Relaxed crystal structures

HgCdSeS (I212121), relaxed in r2SCAN:
{"group": "I2_12_12_1", "cell": {"a": 6.04, "b": 6.039, "c": 12.014}, "sites": [["Cd", "4a", 0.2347, 0, 0.25], ["Hg", "4b", 0.25, 0.4863, 0], ["S", "4c", 0, 0.25, 0.1265], ["Se", "4c", 0, 0.25, 0.6269]]}

CdInPS (Pmn21), relaxed in r2SCAN:
{"group": "Pmn2_1", "cell": {"a": 4.16, "b": 8.332, "c": 5.905}, "sites": [["In", "2a", 0, 0.1174, 0], ["Cd", "2a", 0, 0.6326, 0.008], ["P", "2a", 0, 0.8726, 0.7444], ["S", "2a", 0, 0.3748, 0.7667]]}
